Relaxed structures: I4/mcm Ir3Si(001) on Fm-3m HfN(100)

2 cells of Ir3Si(001) on 5 of HfN(100), with [1-10] along [01-3]; the film is strained by −3.5% and −3.5% in the plane and +2.7% along its normal. The learned potential PET-MAD placed the film on the substrate, for up to three pairs of terminations. DFT then relaxed up to 6 Å on each side of the interface, with the rest of the substrate held and the rest of the film rigid, and the same atoms of each slab alone.

The interface (30 Hf, 36 Ir, 30 N and 12 Si atoms), relaxed in r2SCAN+rVV10:
108
Lattice="3.192 6.3839 0 -6.3839 3.192 0 0 0 38.4" pbc="T T F"
N -6.377 3.192 6.955
N -3.185 3.192 6.955
N 0.007 3.192 6.955
N -3.185 6.384 6.955
N 0.007 6.384 6.955
Hf -1.591 1.596 7.156
Hf -4.783 4.788 7.156
Hf -1.591 4.788 7.156
Hf 1.601 4.788 7.156
Hf -1.591 7.98 7.156
N -1.592 1.595 9.294
Hf -6.382 3.191 9.316
Hf -3.19 3.191 9.316
Hf 0.002 3.191 9.316
N -4.784 4.787 9.294
N -1.592 4.787 9.294
N 1.6 4.787 9.294
Hf -3.19 6.383 9.316
Hf 0.002 6.383 9.316
N -1.592 7.979 9.294
N 0 0 11.567
Hf -1.596 1.596 11.567
N -3.192 3.192 11.567
N 0 3.192 11.567
Hf -4.788 4.788 11.567
Hf -1.596 4.788 11.567
Hf 1.596 4.788 11.567
N -3.192 6.384 11.567
N 0 6.384 11.567
Hf -1.596 7.98 11.567
N -1.598 1.596 13.841
Hf -3.193 3.191 13.844
Hf -0.003 3.192 13.845
N -4.788 4.786 13.84
N -1.598 4.786 13.84
N 1.595 4.787 13.832
Hf -3.195 6.381 13.845
Hf 0 6.385 13.845
N -1.596 7.979 13.84
Hf -3.192 9.574 13.845
N -3.194 3.19 16.117
N -0.006 3.192 16.141
N -3.196 6.379 16.14
N 0 6.385 16.141
N -3.191 9.572 16.14
Hf -1.594 1.603 16.189
Hf -4.795 4.777 16.189
Hf -1.607 4.791 16.189
Hf 1.594 4.786 16.168
Hf -1.589 7.973 16.189
N 1.594 4.784 18.233
N -1.586 1.625 18.264
N -4.802 4.753 18.263
N -1.631 4.798 18.264
N -1.568 7.966 18.263
Hf -0.052 3.263 18.785
Hf -3.268 6.332 18.786
Hf 0.072 6.429 18.788
Hf -3.148 9.499 18.788
Hf -3.198 3.189 18.898
Ir 1.226 2.976 21.128
Ir -0.215 5.133 21.127
Ir 1.942 6.572 21.131
Ir -3.002 7.608 21.132
Ir -1.4 2.798 21.203
Ir -5.009 3.56 21.205
Ir -2.824 4.983 21.205
Ir -0.394 7.758 21.203
Ir -0.014 1.581 23.21
Ir -3.205 3.178 23.236
Si -0.818 3.975 23.244
Ir 1.58 4.775 23.197
Si -4.003 5.567 23.246
Ir -1.61 6.371 23.21
Si 0.781 7.175 23.244
Si -2.402 8.767 23.247
Ir -1.817 1.967 25.284
Ir 0.373 3.385 25.274
Ir -4.595 4.39 25.284
Ir -1.995 4.568 25.283
Ir 0.192 5.983 25.275
Ir 2.79 6.165 25.276
Ir -3.412 6.758 25.276
Ir -1.225 8.173 25.284
Ir -0.013 1.585 27.329
Ir -3.207 3.178 27.326
Si -0.814 3.978 27.318
Ir 1.581 4.773 27.326
Si -4.005 5.572 27.32
Ir -1.609 6.373 27.329
Si 0.782 7.168 27.32
Si -2.41 8.766 27.318
Ir -1.411 2.78 29.346
Ir -2.808 4.974 29.346
Ir 1.98 6.57 29.346
Ir -3.007 7.568 29.346
Ir 1.183 2.979 29.352
Ir -5.003 3.576 29.351
Ir -0.215 5.172 29.351
Ir -0.413 7.767 29.352
Ir -0.023 1.578 31.384
Ir -3.198 3.184 31.384
Ir 1.59 4.78 31.384
Ir -1.619 6.366 31.384
Si -0.8 3.972 31.457
Si -4.013 5.566 31.457
Si 0.775 7.162 31.457
Si -2.396 8.76 31.457

The strained slab of I4/mcm Ir3Si(001) alone (36 Ir and 12 Si atoms), relaxed in r2SCAN+rVV10:
48
Lattice="3.192 6.3839 0 -6.3839 3.192 0 0 0 24" pbc="T T F"
Ir -1.408 2.796 6.874
Ir 1.199 2.953 6.875
Ir -5.028 3.537 6.875
Ir -2.847 4.976 6.873
Ir -0.24 5.133 6.875
Ir 1.941 6.572 6.873
Ir -3.004 7.583 6.874
Ir -0.397 7.741 6.875
Ir -0.025 1.571 8.865
Ir -3.216 3.166 8.865
Si -0.823 3.964 8.866
Ir 1.572 4.762 8.865
Si -4.014 5.56 8.866
Ir -1.621 6.359 8.865
Si 0.774 7.156 8.866
Si -2.419 8.752 8.866
Ir -1.827 1.958 10.904
Ir 0.362 3.372 10.903
Ir -4.608 4.375 10.903
Ir -2.008 4.558 10.903
Ir 0.18 5.971 10.903
Ir 2.78 6.154 10.903
Ir -3.423 6.745 10.904
Ir -1.234 8.16 10.903
Ir -0.024 1.573 12.964
Ir -3.218 3.166 12.961
Si -0.825 3.966 12.953
Ir 1.57 4.761 12.961
Si -4.016 5.56 12.955
Ir -1.62 6.361 12.964
Si 0.772 7.156 12.955
Si -2.421 8.754 12.953
Ir -1.422 2.768 14.981
Ir 1.173 2.967 14.987
Ir -5.014 3.564 14.986
Ir -2.819 4.962 14.981
Ir -0.226 5.16 14.986
Ir 1.969 6.558 14.981
Ir -3.018 7.556 14.981
Ir -0.423 7.755 14.987
Ir -0.034 1.566 17.019
Ir -3.209 3.172 17.019
Ir 1.579 4.768 17.019
Ir -1.63 6.354 17.019
Si -0.811 3.96 17.093
Si -4.024 5.554 17.092
Si 0.764 7.15 17.092
Si -2.407 8.748 17.093

The interface (30 Hf, 36 Ir, 30 N and 12 Si atoms), relaxed in r2SCAN+rVV10:
108
Lattice="3.192 6.3839 0 -6.3839 3.192 0 0 0 38.4" pbc="T T F"
N -6.377 3.192 6.99
N -3.185 3.192 6.99
N 0.007 3.192 6.99
N -3.185 6.384 6.99
N 0.007 6.384 6.99
Hf -1.591 1.596 7.191
Hf -4.783 4.788 7.191
Hf -1.591 4.788 7.191
Hf 1.601 4.788 7.191
Hf -1.591 7.98 7.191
N -1.592 1.595 9.329
N -4.784 4.787 9.329
N -1.592 4.787 9.329
N 1.6 4.787 9.329
N -1.592 7.979 9.329
Hf -6.382 3.191 9.351
Hf -3.19 3.191 9.351
Hf 0.002 3.191 9.351
Hf -3.19 6.383 9.351
Hf 0.002 6.383 9.351
N 0 0 11.602
Hf -1.596 1.596 11.602
N -3.192 3.192 11.602
N 0 3.192 11.602
Hf -4.788 4.788 11.602
Hf -1.596 4.788 11.602
Hf 1.596 4.788 11.602
N -3.192 6.384 11.602
N 0 6.384 11.602
Hf -1.596 7.98 11.602
N -4.79 4.787 13.849
N 1.597 4.79 13.849
N -1.597 7.977 13.846
N -1.594 1.593 13.853
Hf -6.381 3.192 13.895
Hf -3.189 3.187 13.895
Hf -0.002 3.196 13.895
N -1.6 4.786 13.85
Hf -3.195 6.379 13.894
Hf -0.003 6.384 13.894
Hf -1.598 1.601 16.172
N -3.191 3.181 16.217
N 0.001 3.194 16.221
Hf -4.781 4.782 16.163
Hf -1.592 4.784 16.168
Hf 1.59 4.793 16.163
N -3.199 6.384 16.206
N 0.002 6.385 16.224
Hf -1.597 7.969 16.16
N -3.191 9.572 16.207
N -1.545 1.602 18.305
N -4.777 4.759 18.28
N -1.652 4.791 18.276
N 1.601 4.821 18.281
N -1.618 7.95 18.27
Hf 0.01 0.021 18.611
Hf -3.195 3.126 18.701
Hf 0.034 3.24 18.672
Hf -3.213 6.342 18.652
Hf -0.03 6.384 18.711
Ir -0.665 4.404 21.049
Ir -2.925 1.758 21.169
Si 0.306 2.057 21.21
Ir -4.045 6.603 21.239
Ir -2.571 9.228 21.225
Si -3.162 4.277 21.257
Si 1.402 5.844 21.276
Si -1.598 6.768 21.285
Ir -0.857 1.175 23.099
Ir -4.608 4.545 23.193
Ir -2.23 3.364 23.311
Ir 0.156 6.129 23.31
Ir 0.368 3.537 23.364
Ir -2.421 5.965 23.394
Ir -1.245 8.335 23.429
Ir -3.843 8.154 23.459
Si -0.295 2.331 25.348
Ir -2.602 1.523 25.357
Ir -5.829 3.242 25.358
Si -3.453 3.939 25.361
Ir -1.069 4.758 25.379
Si 1.319 5.542 25.422
Ir -4.291 6.297 25.392
Si -1.876 7.144 25.43
Ir -4.042 2.753 27.448
Ir -1.448 2.953 27.444
Ir 0.746 4.349 27.448
Ir -5.438 4.947 27.446
Ir -2.846 5.147 27.446
Ir -0.65 6.543 27.446
Ir 1.942 6.743 27.446
Ir -3.044 7.741 27.444
Ir -2.641 1.555 29.468
Si -0.25 2.352 29.457
Ir -5.839 3.154 29.468
Si -3.437 3.945 29.46
Ir -1.051 4.75 29.468
Si 1.351 5.541 29.46
Ir -4.237 6.343 29.468
Si -1.846 7.14 29.457
Ir 0.331 3.516 31.448
Ir -4.608 4.529 31.449
Ir 0.18 6.125 31.449
Ir -1.265 8.303 31.448
Ir -0.834 1.191 31.455
Ir -2.28 3.369 31.459
Ir -2.43 5.979 31.455
Ir -3.876 8.157 31.459

The strained slab of I4/mcm Ir3Si(001) alone (36 Ir and 12 Si atoms), relaxed in r2SCAN+rVV10:
48
Lattice="3.192 6.3839 0 -6.3839 3.192 0 0 0 24" pbc="T T F"
Ir -2.557 1.313 6.946
Si -0.443 2.54 6.901
Ir -5.891 3.385 6.944
Si -3.47 3.674 6.894
Ir -1.089 4.983 6.945
Si 1.328 5.273 6.891
Ir -4.155 6.102 6.946
Si -2.04 7.324 6.899
Ir -2.229 3.345 8.906
Ir 0.364 3.546 8.921
Ir -3.826 8.133 8.91
Ir -1.233 8.335 8.915
Ir -0.825 1.163 9.071
Ir -4.608 4.537 9.079
Ir -2.42 5.951 9.066
Ir 0.18 6.134 9.08
Ir -2.636 1.592 11.036
Ir -5.804 3.108 11.036
Ir -1.019 4.705 11.036
Ir -4.23 6.38 11.036
Si -0.193 2.379 11.055
Si -3.375 3.939 11.056
Si 1.413 5.535 11.058
Si -1.789 7.166 11.053
Ir -4.024 2.746 13.107
Ir -1.429 2.946 13.104
Ir 0.764 4.342 13.107
Ir -5.419 4.94 13.106
Ir -2.827 5.14 13.106
Ir -0.631 6.536 13.106
Ir 1.961 6.736 13.106
Ir -3.025 7.734 13.104
Ir -2.622 1.548 15.128
Si -0.231 2.345 15.117
Ir -5.82 3.147 15.127
Si -3.419 3.938 15.12
Ir -1.032 4.743 15.127
Si 1.369 5.534 15.12
Ir -4.218 6.335 15.128
Si -1.827 7.133 15.117
Ir -0.815 1.183 17.115
Ir -2.261 3.362 17.119
Ir 0.349 3.508 17.108
Ir -4.589 4.522 17.109
Ir -2.411 5.971 17.115
Ir 0.199 6.118 17.109
Ir -3.857 8.15 17.119
Ir -1.247 8.296 17.108
